Relaxed surfaces of HoCu2Ge2 (I4/mmm)

Miller indices refer to the conventional cell with roughly a = 4.0 Å, c = 10.3 Å. A slab's termination, or an adsorbate's site, needn't be the most stable one. Unless it was free, the lattice is the bulk crystal's, which may come from another functional.

A (103) slab (8 Cu, 8 Ge and 4 Ho atoms), relaxed in r2SCAN:
20
Lattice="4.0073 0 0 -2.0036 7.9014 0 0 0 24.4434" pbc="T T F"
Cu 2.001 1.738 8.06
Ge -0.002 7.199 8.077
Ge -0.002 2.915 8.315
Ho 2.002 5.121 8.584
Cu -0.002 0.415 8.735
Cu 0.002 6.457 10.472
Ge 0.001 4.035 10.557
Ho 2.003 1.805 10.903
Ge 2.006 7.488 11.157
Cu 2.005 5.054 11.569
Cu -0.001 3.408 12.874
Ge -0.002 0.974 13.286
Ho 0 6.657 13.541
Ge 2.003 4.427 13.887
Cu 2.002 2.005 13.972
Cu 0.002 0.145 15.708
Ho 0.001 3.34 15.859
Ge 2.006 5.547 16.128
Ge 2.005 1.263 16.367
Cu 0.002 6.724 16.383

A (103) slab with H added as an adsorbate (16 Cu, 16 Ge, 1 H and 8 Ho atoms), relaxed in r2SCAN with the first 20 atoms held:
41
Lattice="8.0146 0 0 -2.0036 7.9014 0 0 0 24.4434" pbc="T T F"
Cu 2.001 1.738 6.81
Cu 6.009 1.738 6.81
Ge -0.002 7.199 6.827
Ge 4.005 7.199 6.827
Ge -0.002 2.915 7.065
Ge 4.005 2.915 7.065
Ho 2.002 5.121 7.334
Ho 6.01 5.121 7.334
Cu -0.002 0.415 7.485
Cu 4.005 0.415 7.485
Cu 0.002 6.457 9.222
Cu 4.009 6.457 9.222
Ge 0.001 4.035 9.307
Ge 4.008 4.035 9.307
Ho 2.003 1.805 9.653
Ho 6.011 1.805 9.653
Ge 2.006 7.488 9.907
Ge 6.013 7.488 9.907
Cu 2.005 5.054 10.319
Cu 6.012 5.054 10.319
Cu 0.005 3.395 11.631
Cu 4.018 3.408 11.634
Ge 0.007 0.981 12.002
Ge 4.019 0.992 11.982
Ho 0.003 6.625 12.237
Ho 4.015 6.667 12.301
Ge 2.014 4.42 12.626
Ge 6.017 4.411 12.629
Cu 2.015 1.995 12.762
Cu 6.017 1.97 12.8
Cu -0.025 0.214 14.435
Cu 4.041 0.244 14.406
Ho 0.024 3.393 14.643
Ho 3.997 3.399 14.641
Ge 6 5.611 14.837
Ge 2.018 5.665 14.792
Ge 2.005 1.226 15.084
Ge 6.018 1.353 15.225
Cu -0.003 6.731 15.154
Cu 4.013 6.817 15.159
H 2.008 2.747 15.837

A (103) slab with H added as an adsorbate (16 Cu, 16 Ge, 1 H and 8 Ho atoms), relaxed in r2SCAN with the first 20 atoms held:
41
Lattice="8.0146 0 0 -2.0036 7.9014 0 0 0 24.4434" pbc="T T F"
Cu 2.001 1.738 6.81
Cu 6.009 1.738 6.81
Ge -0.002 7.199 6.827
Ge 4.005 7.199 6.827
Ge -0.002 2.915 7.065
Ge 4.005 2.915 7.065
Ho 2.002 5.121 7.334
Ho 6.01 5.121 7.334
Cu -0.002 0.415 7.485
Cu 4.005 0.415 7.485
Cu 0.002 6.457 9.222
Cu 4.009 6.457 9.222
Ge 0.001 4.035 9.307
Ge 4.008 4.035 9.307
Ho 2.003 1.805 9.653
Ho 6.011 1.805 9.653
Ge 2.006 7.488 9.907
Ge 6.013 7.488 9.907
Cu 2.005 5.054 10.319
Cu 6.012 5.054 10.319
Cu 0.018 3.471 11.638
Cu 3.998 3.459 11.638
Ge 0.017 1.062 11.911
Ge 3.998 1.053 11.92
Ho -0.006 6.685 12.263
Ho 4.016 6.674 12.279
Ge 2.01 4.451 12.649
Ge 6.013 4.365 12.662
Cu 2.006 1.98 12.83
Cu 6.016 1.855 12.913
Cu 0.012 0.409 14.281
Cu 3.999 0.408 14.298
Ho 0.022 3.536 14.693
Ho 3.992 3.522 14.697
Ge 2.009 5.762 14.802
Ge 6.007 5.762 14.765
Cu -0.001 6.95 15.074
Cu 4.012 6.951 15.15
Ge 2 1.446 15.243
Ge 6.018 1.481 15.398
H 6.017 0.211 16.444

A (103) slab with H added as an adsorbate (16 Cu, 16 Ge, 1 H and 8 Ho atoms), relaxed in r2SCAN with the first 20 atoms held:
41
Lattice="8.0146 0 0 -2.0036 7.9014 0 0 0 24.4434" pbc="T T F"
Cu 2.001 1.738 6.81
Cu 6.009 1.738 6.81
Ge -0.002 7.199 6.827
Ge 4.005 7.199 6.827
Ge -0.002 2.915 7.065
Ge 4.005 2.915 7.065
Ho 2.002 5.121 7.334
Ho 6.01 5.121 7.334
Cu -0.002 0.415 7.485
Cu 4.005 0.415 7.485
Cu 0.002 6.457 9.222
Cu 4.009 6.457 9.222
Ge 0.001 4.035 9.307
Ge 4.008 4.035 9.307
Ho 2.003 1.805 9.653
Ho 6.011 1.805 9.653
Ge 2.006 7.488 9.907
Ge 6.013 7.488 9.907
Cu 2.005 5.054 10.319
Cu 6.012 5.054 10.319
Cu -0.012 3.391 11.629
Cu 4.035 3.389 11.629
Ge 0.007 0.966 12.037
Ge 4.019 0.962 12.028
Ho -0.001 6.647 12.277
Ho 4.019 6.639 12.288
Ge 2.013 4.402 12.596
Cu 2.015 1.99 12.744
Cu 6.018 1.986 12.742
Ge 6.02 4.421 12.651
Cu 4.022 0.231 14.44
Cu -0.009 0.124 14.451
Ho 0.03 3.347 14.621
Ho 3.989 3.349 14.622
Ge 2.013 5.632 14.786
Ge 6.003 5.531 14.91
Ge 1.989 1.211 15.123
Cu 0 6.699 15.132
Ge 6.034 1.279 15.155
Cu 4.008 6.746 15.153
H 2.02 3.984 15.513

A (103) slab with CO added as an adsorbate (1 C, 16 Cu, 16 Ge, 8 Ho and 1 O atoms), relaxed in r2SCAN with the first 20 atoms held:
42
Lattice="8.0146 0 0 -2.0036 7.9014 0 0 0 24.4434" pbc="T T F"
Cu 2.001 1.738 6.81
Cu 6.009 1.738 6.81
Ge -0.002 7.199 6.827
Ge 4.005 7.199 6.827
Ge -0.002 2.915 7.065
Ge 4.005 2.915 7.065
Ho 2.002 5.121 7.334
Ho 6.01 5.121 7.334
Cu -0.002 0.415 7.485
Cu 4.005 0.415 7.485
Cu 0.002 6.457 9.222
Cu 4.009 6.457 9.222
Ge 0.001 4.035 9.307
Ge 4.008 4.035 9.307
Ho 2.003 1.805 9.653
Ho 6.011 1.805 9.653
Ge 2.006 7.488 9.907
Ge 6.013 7.488 9.907
Cu 2.005 5.054 10.319
Cu 6.012 5.054 10.319
Cu 0.006 3.415 11.621
Cu 4.018 3.424 11.625
Ge 0.009 0.983 12.03
Ge 4.017 0.986 12.028
Ho 4.013 6.673 12.283
Ho 0.006 6.692 12.441
Ge 2.008 4.44 12.629
Ge 6.026 4.444 12.628
Cu 2.014 2.027 12.703
Cu 6.02 2.022 12.729
Cu 0.014 0.165 14.441
Cu 3.996 0.165 14.435
Ho 0.004 3.359 14.609
Ho 4.016 3.376 14.613
Ge 1.995 5.597 14.828
Ge 6.025 5.594 14.831
Ge 2.009 1.311 15.092
Ge 6.011 1.284 15.124
Cu 4.011 6.754 15.131
Cu 0.003 6.761 15.506
C -0.001 6.775 17.353
O -0.008 6.79 18.491

A (103) slab with CO added as an adsorbate (1 C, 16 Cu, 16 Ge, 8 Ho and 1 O atoms), relaxed in r2SCAN with the first 20 atoms held:
42
Lattice="8.0146 0 0 -2.0036 7.9014 0 0 0 24.4434" pbc="T T F"
Cu 2.001 1.738 6.81
Cu 6.009 1.738 6.81
Ge -0.002 7.199 6.827
Ge 4.005 7.199 6.827
Ge -0.002 2.915 7.065
Ge 4.005 2.915 7.065
Ho 2.002 5.121 7.334
Ho 6.01 5.121 7.334
Cu -0.002 0.415 7.485
Cu 4.005 0.415 7.485
Cu 0.002 6.457 9.222
Cu 4.009 6.457 9.222
Ge 0.001 4.035 9.307
Ge 4.008 4.035 9.307
Ho 2.003 1.805 9.653
Ho 6.011 1.805 9.653
Ge 2.006 7.488 9.907
Ge 6.013 7.488 9.907
Cu 2.005 5.054 10.319
Cu 6.012 5.054 10.319
Cu 0.007 3.409 11.615
Cu 4.013 3.402 11.624
Ge 0.008 0.976 12.031
Ge 4.015 0.972 12.04
Ho 0.004 6.656 12.297
Ho 4.012 6.657 12.29
Ge 2.009 4.426 12.637
Ge 6.019 4.425 12.637
Cu 2.01 2.007 12.723
Cu 6.021 2.007 12.721
Cu 0 0.133 14.44
Cu 4.007 0.134 14.451
Ho 4.011 3.341 14.601
Ho 0.005 3.327 14.659
Ge 2.008 5.546 14.876
Ge 6.01 5.546 14.875
Ge 2.005 1.249 15.108
Ge 6.011 1.249 15.106
Cu 0.001 6.718 15.143
Cu 4.01 6.719 15.142
C 0.018 3.141 17.119
O 0.025 3.028 18.246

A (103) slab (16 Cu, 16 Ge and 8 Ho atoms), relaxed in r2SCAN with the first 20 atoms held:
40
Lattice="8.0146 0 0 -2.0036 7.9014 0 0 0 24.4434" pbc="T T F"
Cu 2.001 1.738 6.81
Cu 6.009 1.738 6.81
Ge -0.002 7.199 6.827
Ge 4.005 7.199 6.827
Ge -0.002 2.915 7.065
Ge 4.005 2.915 7.065
Ho 2.002 5.121 7.334
Ho 6.01 5.121 7.334
Cu -0.002 0.415 7.485
Cu 4.005 0.415 7.485
Cu 0.002 6.457 9.222
Cu 4.009 6.457 9.222
Ge 0.001 4.035 9.307
Ge 4.008 4.035 9.307
Ho 2.003 1.805 9.653
Ho 6.011 1.805 9.653
Ge 2.006 7.488 9.907
Ge 6.013 7.488 9.907
Cu 2.005 5.054 10.319
Cu 6.012 5.054 10.319
Cu 0.008 3.412 11.625
Cu 4.016 3.414 11.625
Ge 0.009 0.978 12.032
Ge 4.017 0.979 12.03
Ho 0.006 6.67 12.298
Ho 4.013 6.669 12.298
Ge 2.012 4.431 12.637
Ge 6.02 4.431 12.637
Cu 2.013 2.01 12.72
Cu 6.021 2.011 12.719
Cu 0.002 0.142 14.453
Cu 4.008 0.141 14.451
Ho 0.005 3.341 14.612
Ho 4.013 3.34 14.61
Ge 2.007 5.543 14.884
Ge 6.012 5.545 14.882
Ge 2.006 1.261 15.11
Ge 6.013 1.261 15.11
Cu 0.003 6.724 15.135
Cu 4.01 6.726 15.136
